Relaxed structures from a DFT study of interstitial H near the interface of Al2O3 on GaN(0001)

They can include metastable forms and reference structures, such as a clean host or a free molecule. Learned potentials proposed many of the starting structures, and made any amorphous part.

A periodic cell (Al104Ga150H9N150O158, charge +1), relaxed in HSE06:
571
Lattice="11.037 11.47 0 -11.92 11.47 0 -0.3313 -0.3754 23.6772" pbc="T T T"
N -3.622 5.499 0.044
N 0.787 10.087 0.04
N 0.353 21.573 0.04
N 2.525 4.012 0.068
N -0.529 4.785 0.129
N 6.962 8.588 0.137
N -3.173 13.923 0.085
N 8.296 13.93 0.118
N 2.082 15.471 0.076
N -0.954 16.253 0.088
N 0.333 1.695 0.198
N 4.718 6.276 0.168
N -4.526 8.559 0.154
N -7.581 9.37 0.185
N 3.902 9.365 0.189
N -5.385 11.65 0.24
N 6.094 11.654 0.234
N -0.113 13.161 0.199
N 4.3 17.739 0.166
N 1.668 7.066 0.26
N -1.445 7.834 0.297
N -2.328 10.89 0.279
N 9.156 10.897 0.28
N 1.237 18.537 0.257
N -1.864 19.333 0.268
N -4.074 16.986 0.512
Ga -4.599 15.122 0.625
Ga -8.934 10.635 0.746
Ga 2.537 10.629 0.743
Ga -6.775 12.95 0.677
Ga 4.709 12.96 0.675
Ga -9.767 13.674 0.701
Ga 1.713 13.663 0.705
Ga 6.907 15.212 0.676
Ga 3.867 15.943 0.749
Ga -1.008 3.013 0.777
Ga 4.301 4.472 0.754
Ga 1.219 5.244 0.802
Ga -1.908 6.005 0.805
Ga -4.929 6.753 0.771
Ga 6.461 6.849 0.764
Ga 3.451 7.585 0.83
Ga 0.327 8.36 0.84
Ga -5.817 9.831 0.83
Ga 5.656 9.854 0.831
Ga -0.518 11.337 0.8
Ga -1.446 14.483 0.771
Ga 0.794 16.711 0.799
Ga -2.23 17.519 0.776
Ga 3.039 19.047 0.82
Ga -0.087 19.848 0.838
Ga -0.955 22.819 0.805
Ga -2.803 9.085 0.886
Ga 8.686 9.098 0.888
Ga -3.618 12.194 0.855
Ga 7.855 12.207 0.854
Ga -4.09 16.946 2.565
N 2.108 2.208 2.673
N -0.981 2.976 2.725
N 4.307 4.495 2.718
N 1.224 5.266 2.744
N -4.954 6.79 2.731
N -8.944 10.625 2.709
N 2.536 10.624 2.709
N -0.53 11.378 2.742
N 10.949 11.378 2.744
N -6.747 12.912 2.667
N 4.737 12.917 2.665
N 1.664 13.674 2.675
N -1.429 14.451 2.724
N -4.552 15.107 2.666
N 6.948 15.202 2.675
N 3.86 15.964 2.711
N 0.78 16.732 2.743
N -1.871 6.017 2.755
N 6.482 6.83 2.75
N 3.427 7.566 2.765
N 0.345 8.335 2.773
N -2.762 9.092 2.809
N 8.719 9.089 2.81
N -5.837 9.858 2.765
N 5.646 9.86 2.767
N -3.632 12.159 2.781
N 7.843 12.164 2.779
N -2.26 17.501 2.76
N 2.989 19.036 2.756
N -0.095 19.805 2.772
Ga -8.497 12.407 3.346
Ga 2.985 12.408 3.345
Ga 5.193 14.69 3.333
Ga 0.349 1.704 3.362
Ga 2.543 3.981 3.365
Ga -0.542 4.754 3.389
Ga -3.644 5.502 3.361
Ga 4.747 6.275 3.386
Ga 1.661 7.048 3.399
Ga -1.428 7.805 3.394
Ga -4.529 8.57 3.408
Ga 6.955 8.581 3.431
Ga -7.614 9.36 3.375
Ga 3.864 9.362 3.378
Ga 0.791 10.115 3.406
Ga -2.302 10.88 3.404
Ga 9.175 10.889 3.403
Ga -5.417 11.657 3.37
Ga 6.061 11.664 3.371
Ga -0.093 13.169 3.362
Ga -3.192 13.943 3.394
Ga 8.279 13.959 3.372
Ga -6.299 14.679 3.355
Ga 2.106 15.448 3.362
Ga -0.976 16.217 3.412
Ga 4.317 17.746 3.359
Ga 1.227 18.515 3.395
Ga -1.865 19.282 3.415
Ga 0.351 21.587 3.405
H -4.028 17.055 4.554
N 0.344 1.696 5.318
N 2.539 3.987 5.324
N -0.539 4.752 5.34
N -3.635 5.518 5.312
N 4.753 6.294 5.335
N 1.657 7.044 5.346
N -1.422 7.809 5.343
N -7.615 9.357 5.325
N 3.863 9.359 5.329
N 0.779 10.108 5.349
N 9.181 10.881 5.348
N -5.405 11.655 5.32
N 6.073 11.657 5.319
N -8.5 12.408 5.305
N 2.978 12.407 5.304
N -0.101 13.165 5.321
N -3.182 13.94 5.347
N 8.294 13.942 5.325
N -6.281 14.697 5.312
N 5.198 14.696 5.293
N 2.096 15.452 5.321
N 4.314 17.76 5.312
N 1.218 18.512 5.344
N 0.341 21.579 5.346
N -4.518 8.589 5.35
N 6.964 8.596 5.368
N -2.298 10.881 5.351
N -0.978 16.22 5.363
N -1.858 19.282 5.361
N -4.067 17.003 5.558
Ga 4.308 4.502 5.946
Ga 3.872 15.97 5.928
Ga -0.091 -0.081 5.992
Ga 2.1 2.203 5.976
Ga -0.975 2.966 5.977
Ga 1.218 5.262 5.991
Ga -1.873 6.024 5.967
Ga -4.952 6.795 5.953
Ga 6.485 6.843 6.018
Ga 3.417 7.574 5.964
Ga 0.337 8.323 5.992
Ga -2.739 9.09 5.979
Ga 8.744 9.099 5.996
Ga -5.848 9.871 5.964
Ga 5.626 9.883 5.969
Ga -8.936 10.63 5.976
Ga 2.539 10.632 5.979
Ga -0.533 11.386 5.999
Ga -3.636 12.142 5.976
Ga 7.845 12.156 5.963
Ga -6.741 12.912 5.958
Ga 4.739 12.922 5.951
Ga 1.659 13.67 5.978
Ga -1.41 14.43 6
Ga -4.529 15.163 6.006
Ga 6.96 15.21 5.953
Ga 0.792 16.729 5.998
Ga -2.248 17.515 6.044
Ga 2.99 19.037 5.953
Ga -0.09 19.799 5.997
N 2.093 2.202 7.935
N -0.965 2.956 7.934
N -4.07 3.741 7.901
N 4.312 4.515 7.885
N -1.876 6.021 7.916
N -4.942 6.814 7.897
N 6.529 6.827 7.941
N -8.054 7.572 7.901
N 3.42 7.578 7.91
N 0.342 8.314 7.944
N -2.72 9.091 7.928
N -5.851 9.885 7.912
N 5.629 9.886 7.912
N -8.948 10.627 7.923
N 2.527 10.631 7.926
N -11.998 11.374 7.944
N -3.635 12.137 7.929
N 7.851 12.144 7.913
N -6.748 12.921 7.902
N 4.728 12.923 7.896
N 1.65 13.669 7.937
N -4.513 15.204 7.941
N 3.869 15.98 7.871
N -0.095 19.784 7.947
N -3.158 20.563 7.94
N 1.213 5.263 7.96
N -0.522 11.375 7.954
N -1.403 14.421 7.957
N 0.775 16.729 7.967
N -2.303 17.496 7.969
Ga -2.744 2.458 8.54
Ga 2.564 3.982 8.542
Ga -6.713 6.297 8.491
Ga 4.755 6.305 8.513
Ga -4.506 8.616 8.519
Ga 6.975 8.631 8.541
Ga -7.618 9.36 8.541
Ga 3.859 9.371 8.545
Ga -6.299 14.7 8.527
Ga 5.191 14.705 8.507
Ga 2.13 15.444 8.546
Ga 0.339 1.672 8.617
Ga -0.578 4.75 8.579
Ga -3.639 5.527 8.559
Ga 1.67 7.058 8.581
Ga -1.419 7.787 8.585
Ga -10.691 10.087 8.613
Ga 0.786 10.083 8.618
Ga -2.288 10.876 8.587
Ga 9.192 10.887 8.582
Ga -5.418 11.673 8.573
Ga 6.07 11.679 8.552
Ga -8.502 12.398 8.578
Ga 2.978 12.402 8.587
Ga -0.092 13.134 8.64
Ga -3.182 13.915 8.558
Ga -1.008 16.213 8.605
Ga -4.082 17.003 8.582
Ga 1.236 18.527 8.579
Ga -1.851 19.271 8.611
N -6.699 6.313 10.414
N 4.776 6.327 10.429
N 5.188 14.723 10.434
N -2.738 2.463 10.475
N 2.598 3.98 10.5
N -3.666 5.532 10.52
N -1.413 7.752 10.536
N -4.496 8.668 10.451
N 6.989 8.677 10.466
N -7.63 9.368 10.479
N 3.853 9.386 10.482
N -2.267 10.885 10.534
N 9.218 10.893 10.527
N -5.452 11.726 10.529
N 6.054 11.724 10.493
N -8.528 12.39 10.53
N 2.956 12.398 10.543
N -3.18 13.923 10.488
N -6.301 14.722 10.45
N 2.157 15.442 10.505
N -4.113 17.007 10.537
N 0.332 1.637 10.604
N -0.604 4.747 10.552
N 1.698 7.029 10.564
N -10.681 10.021 10.576
N 0.8 10.016 10.582
N -0.095 13.1 10.637
N -1.043 16.213 10.571
N 1.255 18.5 10.56
N -1.851 19.232 10.557
Ga 1.22 5.216 11.006
Ga -4.532 15.188 11.046
Ga 0.787 16.687 11.003
Ga -1.006 2.934 11.142
Ga -4.089 3.719 11.056
Ga 4.37 4.564 11.078
Ga -4.968 6.867 11.066
Ga 6.507 6.881 11.087
Ga -7.989 7.58 11.087
Ga 3.487 7.602 11.088
Ga -2.71 9.104 11.094
Ga 8.774 9.122 11.103
Ga -5.856 9.918 11.071
Ga 5.63 9.938 11.064
Ga -1.443 14.394 11.148
Ga 3.933 16.022 11.072
Ga 2.109 2.21 11.158
Ga -8.943 10.606 11.2
Ga 2.535 10.616 11.215
Ga -3.646 12.141 11.178
Ga 7.841 12.152 11.171
Ga -6.805 12.999 11.188
Ga 4.713 12.984 11.158
Ga 1.682 13.683 11.215
Ga -1.945 6.021 11.273
Ga 0.334 8.233 11.251
Ga -11.988 11.278 11.292
Ga -0.512 11.261 11.307
Ga -2.387 17.496 11.277
Ga -0.099 19.711 11.256
H -3.607 12.105 12.718
H 7.886 12.119 12.711
O 1.101 5.008 12.837
O -4.894 7.369 12.833
O 6.589 7.42 12.846
O 0.68 16.506 12.833
O -7.597 7.479 12.888
O 3.903 7.554 12.885
O -2.408 8.946 12.92
O -6.165 9.968 12.885
O 5.337 10.049 12.875
O 4.395 13.336 12.948
O -4.615 14.817 12.861
O 6.876 14.83 12.878
O 4.309 16.208 12.925
O -7.119 16.288 12.914
O -2.832 20.458 12.932
O 1.828 2.408 12.989
O -7.241 13.486 12.961
O -1.068 3.001 13.084
O -2.437 6.127 13.136
O 0.221 7.828 13.15
O -0.248 10.682 13.102
O -8.92 10.821 13.081
O 2.549 10.837 13.1
O 1.404 13.942 13.058
O -1.522 14.47 13.079
O -2.888 17.627 13.132
O -0.681 22.201 13.094
O -0.201 19.335 13.164
Al -3.34 7.658 13.664
Al 5.157 14.74 13.747
Al -6.309 14.806 13.739
Al -3.767 19.168 13.665
Al 0.555 3.547 13.773
Al -6.185 8.355 13.805
Al 5.305 8.445 13.807
Al 0.067 15.071 13.78
Al -2.743 2.91 13.885
Al 4.068 6.116 13.898
Al 0.852 6.366 13.929
Al 4.168 10.971 13.934
Al -3.199 14.357 13.874
Al 3.587 17.515 13.92
Al 0.412 17.857 13.927
Al -7.333 10.848 13.96
Al -0.912 9.174 14.072
Al -1.336 20.697 14.069
Al 1.131 11.076 14.323
Al -10.339 11.155 14.298
Al -8.966 13.826 14.381
Al 2.367 13.857 14.564
O 2.46 6.201 14.725
O -3.244 12.793 14.748
O -4.523 8.609 14.847
O 8.227 12.816 14.768
O -0.722 16.703 14.795
O 1.989 17.665 14.771
O -0.263 5.261 14.858
Al -2.117 5.74 14.914
O 6.989 8.651 14.855
Al -2.571 17.219 14.899
O -7.236 9.386 14.986
O 4.276 9.479 14.968
O -6.371 11.927 14.972
O 5.111 11.963 15.042
O 3.666 15.03 15.011
O -7.773 15.064 14.965
O -6.39 6.835 15.057
O 5.085 6.907 15.074
O -1.856 7.625 15.105
O -2.95 15.502 15.144
O -2.258 19.11 15.098
O 0.45 0.791 15.202
O -2.509 4.036 15.175
O 0.695 9.552 15.234
O -2.043 10.229 15.204
O 9.474 10.281 15.234
O -8.834 12.193 15.176
O -0.002 12.213 15.189
O 2.623 12.204 15.229
O -5.243 14.427 15.193
O 6.209 14.458 15.235
O 0.285 21.113 15.226
O 1.452 3.12 15.291
Al -1.761 11.945 15.359
Al 9.735 12.014 15.383
O 0.875 14.608 15.375
Al -4.885 12.627 15.566
Al 6.599 12.661 15.606
O -3.935 5.957 15.687
O -4.389 17.425 15.658
Al -3.528 9.635 15.921
Al 7.994 9.658 15.94
Al -4.988 7.319 16.126
Al 6.523 7.351 16.117
Al -4.457 15.687 16.24
Al -4.015 4.237 16.285
Al 2.49 6.535 16.457
O -4.226 11.089 16.537
Al -7.407 12.305 16.472
Al 4.077 12.32 16.517
Al 1.977 17.943 16.522
Al 0.689 2.056 16.61
O 7.273 11.101 16.564
Al 0.176 13.4 16.644
Al -0.579 16.476 16.584
Al -0.1 5.192 16.652
Al -7.422 9.141 16.675
Al 4.116 9.2 16.653
Al -7.629 15.422 16.678
Al 3.913 15.416 16.736
O -1.109 1.57 16.808
O 0.777 6.704 16.797
O 2.674 8.23 16.835
O -1.588 12.868 16.841
O -8.917 8.207 16.858
Al 0.952 8.909 16.871
O -2.166 17.276 16.9
O 0.316 17.886 16.931
Al 0.55 20.61 16.88
O -1.713 5.857 16.985
Al -1.906 7.629 17.021
Al -2.278 19.071 17.005
O -3.543 8.29 17.087
O -3.918 19.757 17.075
O -5.771 12.897 17.176
O 5.73 12.922 17.227
O -8.1 13.83 17.268
O 3.377 13.828 17.306
O -6.034 15.975 17.279
O 3.195 5.215 17.387
O -6.172 8.033 17.355
O 5.372 8.095 17.358
O -0.753 8.898 17.445
O -7.507 10.75 17.447
O 5.484 15.987 17.38
O 2.804 16.675 17.423
O -1.127 20.361 17.425
O 0.163 3.679 17.484
O 4.011 10.77 17.487
O -0.494 14.987 17.51
O -3.412 15.271 17.724
O -2.963 3.848 17.769
Al -1.962 2.462 18.023
Al -2.348 13.915 18.005
Al -4.775 11.829 18.055
Al 6.705 11.82 18.08
O 1.059 12.848 18.133
O -10.389 12.918 18.14
O 1.532 9.79 18.455
O -9.928 9.88 18.473
Al -2.82 16.815 18.593
Al -2.417 5.376 18.71
O 8.065 12.641 18.746
O -3.432 12.652 18.74
Al -8.651 13.787 18.942
O -2.224 18.632 18.949
O -1.808 7.227 19.037
Al 2.855 13.781 18.991
Al -6.42 7.676 19.075
Al 5.081 7.695 19.057
Al -1.215 9.302 19.126
Al -6.073 16.104 19.057
Al -1.608 20.831 19.082
O -5.579 10.799 19.239
Al 1.091 11.402 19.183
Al -10.37 11.479 19.206
Al 5.446 16.109 19.206
Al -7.393 10.655 19.349
O 5.931 10.775 19.266
O -0.636 11.013 19.319
O 1.682 15.14 19.348
O -1.059 22.54 19.28
Al 0.326 3.504 19.353
O 2.158 3.692 19.383
O -0.77 4.977 19.447
Al 2.928 5.334 19.368
O -6.837 6.011 19.437
O 4.656 6.016 19.374
O 1.655 6.64 19.444
O -7.747 8.818 19.418
O -2.805 10.126 19.377
O 8.714 10.118 19.36
Al 4.107 10.65 19.376
Al -0.138 14.913 19.38
Al 2.482 16.782 19.375
O -0.917 2.242 19.462
O 3.754 8.812 19.45
O -1.382 13.661 19.509
O -1.231 16.401 19.458
O -4.421 16.695 19.542
O 1.229 18.113 19.466
O -8.524 12.079 19.594
O 2.949 12.054 19.603
Al 1.487 19.92 19.642
O -3.946 5.201 19.715
Al 1.937 8.443 19.656
Al -2.071 11.96 19.67
Al 9.437 12.006 19.684
O 4.359 14.745 19.684
O -7.104 14.772 19.66
Al -0.22 6.677 19.845
Al -0.643 18.127 19.776
O -4.999 8.107 19.947
O 6.514 8.076 19.95
Al -4.379 9.695 19.873
Al 7.147 9.665 19.856
O -0.346 19.972 20.049
O 0.102 8.497 20.103
O -10.345 11.203 21.133
O 1.143 11.162 21.13
O 0.537 3.641 21.302
O 3.081 5.141 21.295
O -7.512 10.624 21.319
O 3.982 10.621 21.335
O -5.187 13.596 21.324
O 0.084 15.083 21.306
Al -4.312 16.62 21.326
O 2.596 16.596 21.303
O -2.616 12.103 21.405
O 8.889 12.114 21.409
O 6.288 13.564 21.352
O 2.037 8.633 21.477
O -9.458 8.662 21.462
O 2.95 13.746 21.542
O -8.507 13.761 21.54
Al -6.686 14.431 21.529
O 5.358 16.244 21.539
O -1.148 17.798 21.529
O -2.519 3.858 21.59
O -0.713 6.315 21.575
O 7.28 9.732 21.625
O -4.254 9.765 21.642
Al 4.793 14.415 21.561
O -3.01 15.387 21.582
O -6.05 16.28 21.59
Al -3.883 5.132 21.657
O -3.476 6.924 21.734
O -6.666 7.646 21.745
O 4.837 7.642 21.747
Al -8.755 11.934 21.675
Al 2.713 11.916 21.671
O -1.88 20.739 21.742
Al 2.24 3.651 21.843
O -1.465 9.26 21.751
Al 0.469 9.581 21.767
O -3.911 18.321 21.759
Al 0.036 21.078 21.772
Al -0.874 4.516 21.923
Al -4.862 8.074 21.893
Al 6.631 8.065 21.886
Al -3.579 13.604 21.88
Al 7.898 13.613 21.913
Al 1.786 15.105 21.862
Al -1.316 16.004 21.876
Al 4.494 5.902 21.993
Al -7.829 9.008 22.006
Al 3.659 9.001 22.007
Al 4.028 17.365 21.978
Al -1.869 7.527 22.149
Al -2.724 10.477 22.136
Al 8.779 10.487 22.138
Al -2.289 19.003 22.122
H -0.022 1.3 22.856
H 1.336 6.723 22.919
H -5.679 11.236 22.898
H 5.793 11.25 22.892
H -0.465 12.765 22.857
H 0.904 18.189 22.916
N -6.685 14.334 23.627
N -8.835 11.989 23.65
N 2.644 11.982 23.652
N 4.811 14.338 23.652
